Relaxed surfaces of Au2SnSe3 (Cc)

Miller indices refer to the conventional cell with roughly a = 6.9 Å, b = 13.4 Å, c = 6.8 Å, beta = 95.1°. A slab's termination, or an adsorbate's site, needn't be the most stable one. Unless it was free, the lattice is the bulk crystal's, which may come from another functional.

A (11-1) slab (12 Au, 18 Se and 6 Sn atoms), relaxed in r2SCAN+rVV10 with the first 12 atoms held:
36
Lattice="7.5198 0 0 -2.8692 8.7864 0 0 0 27.3367" pbc="T T F"
Se 4.887 0.817 11.861
Au 5.717 4.662 11.885
Au 0.757 0.636 12.331
Se 3.354 4.969 12.608
Sn 3.966 2.554 13.43
Se 0.373 6.66 13.622
Au 3.086 8.381 13.671
Se 1.52 1.964 14.295
Au -0.754 4.721 14.562
Sn -0.973 8.258 15.022
Se 5.578 2.718 15.426
Se 4.271 7.153 15.476
Se -1.868 5.806 7.097
Se 6.611 0.865 7.24
Au 1.156 1.913 7.934
Au 0.252 6.585 8.053
Sn 4.471 7.645 8.526
Se 3.355 2.727 8.749
Au -1.223 4.285 8.94
Se 2.12 6.876 9.557
Au 2.653 0.709 10.071
Sn 2.168 4.377 10.323
Se -1.68 7.58 10.736
Se -0.099 3.222 10.855
Se 1.703 4.747 16.568
Au 2.531 8.5 16.589
Au 5.02 4.621 16.972
Se 3.053 0.023 17.323
Sn 0.85 6.401 18.279
Au 2.714 3.56 18.44
Se 0.12 1.714 18.508
Se -1.639 5.828 19.043
Sn 5.764 3.196 19.192
Au 3.482 8.601 19.3
Se 2.199 6.819 20.32
Se 3.742 2.434 20.352

A (010) slab (8 Au, 12 Se and 4 Sn atoms), relaxed in r2SCAN+rVV10:
24
Lattice="6.8102 0 0 -0.6016 6.8474 0 0 0 25.9609" pbc="T T F"
Se 4.597 3.215 6.876
Se 1.384 6.344 7.114
Sn 3.915 0.955 7.663
Au 6.495 3.437 8.351
Au 1.528 1.165 8.934
Se 5.571 0.183 9.474
Se 1.755 3.538 9.699
Au 4.771 4.709 10.294
Au 3.501 0.002 10.895
Sn 0.621 4.215 11.893
Se 5.13 2.944 11.999
Se 0.787 6.719 12.096
Se 4.192 6.719 13.865
Se 1.725 2.944 13.962
Sn 4.026 4.215 14.068
Au 0.096 0.002 15.066
Au 1.366 4.709 15.667
Se 5.16 3.538 16.262
Se 2.166 0.183 16.487
Au 4.933 1.165 17.027
Au 3.09 3.437 17.61
Sn 0.51 0.955 18.298
Se 4.789 6.344 18.847
Se 1.192 3.215 19.085

A (11-1) slab (24 Au, 36 Se and 12 Sn atoms), relaxed in r2SCAN+rVV10 with the first 30 atoms held:
72
Lattice="9.243 0 0 -4.5744 14.2966 0 0 0 28.4661" pbc="T T F"
Au 4.992 0.267 11.885
Se 1.594 2.249 11.861
Au -1.917 7.415 11.885
Se 3.928 9.398 11.861
Au 2.704 6.231 12.331
Au -4.204 13.38 12.331
Se 6.017 2.418 12.608
Se -0.892 9.566 12.608
Sn 3.531 2.585 13.43
Sn 5.865 9.733 13.43
Se -0.693 4.726 13.622
Se 1.641 11.874 13.622
Au 0.101 1.613 13.671
Au 2.435 8.761 13.671
Se 3.73 5.093 14.295
Se -3.179 12.242 14.295
Au 7.056 6.399 14.562
Au 0.148 13.548 14.562
Sn 1.243 5.51 15.022
Sn 3.578 12.658 15.022
Se 3.186 1.003 15.426
Se 5.521 8.151 15.426
Se 7.808 0.868 15.476
Se 0.899 8.017 15.476
Au 0.417 2.047 16.606
Se 6.262 4.03 16.581
Au 2.751 9.195 16.606
Se -0.646 11.178 16.581
Au 5.039 0.863 17.052
Au -1.87 8.012 17.052
Se -0.841 7.223 7.147
Se 1.76 14.225 7.127
Se 3.454 7.721 7.287
Se 1.456 0.788 7.618
Au 3.801 5.423 7.952
Au -0.831 4.986 8.131
Au 1.787 11.988 8.15
Sn 8.483 0.567 8.488
Sn 1.298 7.704 8.542
Se 3.84 3.081 8.782
Se -3.033 10.099 8.82
Au 0.074 14.14 8.94
Au 6.713 7.164 8.998
Se 8.215 3.049 9.563
Se 1.325 10.132 9.638
Au 4.684 11.732 9.788
Au 2.153 4.415 10.061
Sn -1.118 10.85 10.25
Sn 5.833 3.742 10.274
Se 3.262 13.566 10.664
Se 0.812 6.407 10.754
Se -1.427 13.377 10.753
Se 5.413 6.223 10.915
Se 3.761 11.354 17.336
Se 1.376 4.205 17.366
Sn -1.104 4.424 18.232
Sn 1.261 11.336 18.212
Au 4.659 3.467 18.329
Au -2.038 10.569 18.482
Se 3.854 6.399 18.625
Se -3.137 13.56 18.688
Se -0.909 6.901 19.111
Se 1.425 13.915 19.072
Sn 3.543 0.451 19.211
Sn 5.817 7.787 19.246
Au 0.209 1.214 19.427
Au 2.459 8.242 19.36
Se 1.191 10.055 20.338
Se 5.803 9.951 20.395
Se 3.636 2.639 20.502
Se -0.783 3.173 20.485
Au 6.094 2.712 20.657

A (021) slab (12 Au, 18 Se and 6 Sn atoms), relaxed in r2SCAN+rVV10 with the first 14 atoms held:
36
Lattice="6.8738 0 0 -2.8408 9.5267 0 0 0 28.1832" pbc="T T F"
Au -2.05 8.669 11.517
Se -0.661 3.973 11.903
Se 5.914 0.218 12.926
Au 1.089 5.366 12.998
Se 2.9 1.954 13.744
Sn 0.42 2.367 13.673
Se 3.428 5.604 13.752
Sn 4.155 7.951 14.506
Se -0.239 7.875 14.918
Au -0.303 5.517 15.509
Se -0.307 3.088 16.031
Au 2.836 1.329 16.093
Au 4.228 3.838 16.28
Se 2.775 8.669 16.666
Se -0.036 9.061 7.545
Se -0.323 5.004 8.218
Au 4.659 0.623 8.706
Se 3.384 6.753 8.981
Sn 0.868 7.161 8.981
Se 0.139 0.86 9.177
Sn 0.735 3.272 9.742
Se 3.216 3.236 10.249
Au 3.214 0.865 11.009
Au 3.467 6.119 11.317
Se 0.284 7.885 11.417
Se 2.502 4.898 17.641
Au 0.637 0.231 17.749
Se -0.611 6.257 18.35
Se 2.806 0.941 18.546
Sn 3.777 7.019 18.492
Au -1.234 4.361 19.718
Au 0.989 7.32 19.808
Sn 2.181 3.195 19.875
Au 5.365 0.608 20.645
Se 3.136 7.794 20.876
Se 4.581 2.821 21.215

A (110) slab (16 Au, 24 Se and 8 Sn atoms), relaxed in r2SCAN+rVV10 with the first 16 atoms held:
48
Lattice="7.5198 0 0 0.5448 13.6094 0 0 0 26.4705" pbc="T T F"
Au 5.127 3.808 11.338
Au 5.4 10.613 11.338
Au 7.449 5.487 11.58
Au 7.721 12.292 11.58
Se 4.059 5.944 11.794
Se 4.331 12.749 11.794
Se 2.414 2.602 12.567
Se 2.687 9.407 12.567
Au 1.287 0.554 13.235
Au 1.56 7.359 13.235
Se 0.372 5.316 14.003
Se 0.644 12.121 14.003
Se 5.395 2.087 14.47
Se 5.667 8.892 14.47
Au 0.238 2.368 15.204
Au 0.511 9.173 15.204
Se 4.556 4.917 7.452
Se 5.065 11.96 7.664
Se 2.585 8.273 8.343
Se 2.215 1.481 8.39
Au 5.325 2.966 8.674
Au 5.649 0.212 8.798
Au 4.804 8.711 9.247
Se 0.784 5.024 9.3
Se 1.044 11.788 9.271
Sn 3.313 5.919 9.373
Sn 3.487 12.85 9.41
Sn 1.189 2.681 10.357
Sn 1.408 9.478 10.384
Se 6.329 1.691 10.723
Se 6.609 8.464 10.869
Se 4.215 12.166 15.177
Se 4.281 5.39 15.362
Sn 6.536 13.371 15.535
Sn 6.647 6.773 15.741
Au 2.44 0.253 16.393
Sn 4.174 3.054 16.6
Sn 4.508 9.988 16.557
Au 2.412 5.94 16.791
Se 1.717 2.457 17.141
Se 2.086 9.368 17.091
Au 0.987 11.503 17.423
Au 4.702 7.09 17.774
Se 0.441 6.547 18.022
Se 7.13 13.393 17.957
Au 6.563 4.651 18.453
Se 5.599 9.204 18.666
Se 5.025 2.893 18.929

A (11-2) slab (32 Au, 48 Se and 16 Sn atoms), relaxed in r2SCAN+rVV10 with the first 34 atoms held:
96
Lattice="13.6063 0 0 -1.6679 14.9468 0 0 0 26.549" pbc="T T F"
Sn 0.524 0.473 11.46
Sn -0.31 7.946 11.46
Se 5.55 0.727 11.773
Au 2.411 5.433 11.764
Se 4.716 8.201 11.773
Au 1.577 12.906 11.764
Au 7.053 2.601 12.344
Au 6.219 10.074 12.344
Se 0.004 2.876 12.477
Se -0.83 10.349 12.477
Au 10.845 5.671 12.719
Au 10.011 13.145 12.719
Se 7.328 5.01 12.915
Se 6.494 12.483 12.915
Se 9.758 0.713 13.274
Se 0.713 6.439 13.273
Se 8.924 8.187 13.274
Se -0.121 13.913 13.273
Se 3.371 3.025 13.663
Se 2.538 10.499 13.663
Sn 11.582 2.272 14.029
Sn 10.748 9.745 14.029
Au 2.909 7.129 14.168
Au 2.075 14.603 14.168
Sn 5.431 4.181 14.527
Sn 4.597 11.655 14.527
Au 8.153 1.668 14.831
Se 10.458 4.436 14.84
Au 7.319 9.142 14.831
Se 9.624 11.91 14.84
Au 11.961 6.31 15.411
Au 11.127 13.783 15.411
Se 4.911 6.585 15.544
Se 4.077 14.058 15.544
Se 11.436 8.221 7.138
Se -0.558 12.131 7.428
Se 5.823 10.351 7.529
Se 6.369 3 7.577
Sn 8.76 4.186 7.849
Sn 8.018 11.875 7.865
Se 0.265 4.721 8.011
Au 7.514 0.976 8.3
Sn 13.16 2.168 8.282
Au 7.063 8.357 8.262
Sn -1.048 9.97 8.518
Au 9.765 9.277 8.599
Au 0.108 13.937 8.862
Au 1.204 6.568 9.318
Se 7.001 14.066 9.335
Se 7.984 6.405 9.373
Au 11.898 4.415 9.463
Se 1.988 1.331 9.571
Se 1.241 9.027 9.684
Au 4.984 9.653 9.752
Au 5.596 2.358 9.856
Se 4.012 4.621 10.081
Se 3.164 12.058 10.108
Au 10.947 1.278 10.176
Se 8.559 10.707 10.243
Se 9.741 3.391 10.258
Se 10.489 14.106 10.51
Se 11.176 6.832 10.623
Sn 5.935 6.072 10.909
Au 10.956 10.785 10.865
Sn 5.044 13.535 10.901
Au 3.037 1.87 15.79
Au 2.182 9.325 15.767
Se 12.253 8.722 15.928
Se 13.034 1.248 16.001
Se 6.421 2.569 16.326
Se 5.619 10.09 16.347
Se 1.25 4.554 16.512
Se 0.381 12 16.623
Se 7.492 14.5 16.916
Se 8.524 6.824 17.127
Au 7.758 10.697 17.373
Sn 2.292 13.475 17.395
Sn 3.167 5.947 17.456
Au 8.324 2.903 17.845
Sn 10.358 8.439 17.782
Au -0.405 5.68 17.862
Se 1.852 8.16 17.931
Se 2.743 0.746 17.984
Sn 11.384 0.702 17.966
Au -1.267 13.155 17.968
Au 6.039 12.746 18.117
Au 9.887 5.039 18.162
Au 3.972 2.78 18.511
Au 3.113 10.158 18.483
Se 7.738 0.465 18.574
Se 9.84 10.745 18.614
Se 10.339 2.807 19.228
Se 4.645 4.978 19.232
Se 3.846 12.344 19.217
Se 11.512 6.666 19.318
Se 10.894 14.24 19.607
